Relaxed crystal structures

Er2Pt2O7 (Fd-3m), relaxed in r2SCAN:
{"group": "Fd-3m", "origin": 2, "cell": {"a": 10.121}, "sites": [["Er", "16c", 0, 0, 0], ["Pt", "16d", 0.5, 0.5, 0.5], ["O", "8a", 0.125, 0.125, 0.125], ["O", "48f", 0.4083, 0.125, 0.125]]}

Pt2In2O7 (Fd-3m), relaxed in r2SCAN:
{"group": "Fd-3m", "origin": 2, "cell": {"a": 9.996}, "sites": [["In", "16c", 0, 0, 0], ["Pt", "16d", 0.5, 0.5, 0.5], ["O", "8a", 0.125, 0.125, 0.125], ["O", "48f", 0.4074, 0.125, 0.125]]}

Er2Pd2O7 (Fd-3m), relaxed in r2SCAN:
{"group": "Fd-3m", "origin": 2, "cell": {"a": 10.073}, "sites": [["Er", "16c", 0, 0, 0], ["Pd", "16d", 0.5, 0.5, 0.5], ["O", "8a", 0.125, 0.125, 0.125], ["O", "48f", 0.4101, 0.125, 0.125]]}

La2Pd2O7 (Fd-3m), relaxed in r2SCAN:
{"group": "Fd-3m", "origin": 2, "cell": {"a": 10.507}, "sites": [["La", "16c", 0, 0, 0], ["Pd", "16d", 0.5, 0.5, 0.5], ["O", "8a", 0.125, 0.125, 0.125], ["O", "48f", 0.4199, 0.125, 0.125]]}

Rh2Th2O7 (Fd-3m), relaxed in r2SCAN:
{"group": "Fd-3m", "origin": 2, "cell": {"a": 10.457}, "sites": [["Th", "16c", 0, 0, 0], ["Rh", "16d", 0.5, 0.5, 0.5], ["O", "8a", 0.125, 0.125, 0.125], ["O", "48f", 0.4053, 0.125, 0.125]]}

Bi2Pt2O7 (Fd-3m), relaxed in r2SCAN:
{"group": "Fd-3m", "origin": 2, "cell": {"a": 10.428}, "sites": [["Bi", "16c", 0, 0, 0], ["Pt", "16d", 0.5, 0.5, 0.5], ["O", "8a", 0.125, 0.125, 0.125], ["O", "48f", 0.4182, 0.125, 0.125]]}

Tl2Pt2O7 (Fd-3m), relaxed in r2SCAN:
{"group": "Fd-3m", "origin": 2, "cell": {"a": 10.193}, "sites": [["Tl", "16c", 0, 0, 0], ["Pt", "16d", 0.5, 0.5, 0.5], ["O", "8a", 0.125, 0.125, 0.125], ["O", "48f", 0.4154, 0.125, 0.125]]}

La2Pt2O7 (Fd-3m), relaxed in r2SCAN:
{"group": "Fd-3m", "origin": 2, "cell": {"a": 10.539}, "sites": [["La", "16c", 0, 0, 0], ["Pt", "16d", 0.5, 0.5, 0.5], ["O", "8a", 0.125, 0.125, 0.125], ["O", "48f", 0.4187, 0.125, 0.125]]}

La2Te2O7 (Fd-3m), relaxed in r2SCAN:
{"group": "Fd-3m", "origin": 2, "cell": {"a": 11.019}, "sites": [["La", "16c", 0, 0, 0], ["Te", "16d", 0.5, 0.5, 0.5], ["O", "8a", 0.125, 0.125, 0.125], ["O", "48f", 0.4106, 0.125, 0.125]]}

Ac2Pd2O7 (Fd-3m), relaxed in r2SCAN:
{"group": "Fd-3m", "origin": 2, "cell": {"a": 10.727}, "sites": [["Ac", "16c", 0, 0, 0], ["Pd", "16d", 0.5, 0.5, 0.5], ["O", "8a", 0.125, 0.125, 0.125], ["O", "48f", 0.4238, 0.125, 0.125]]}
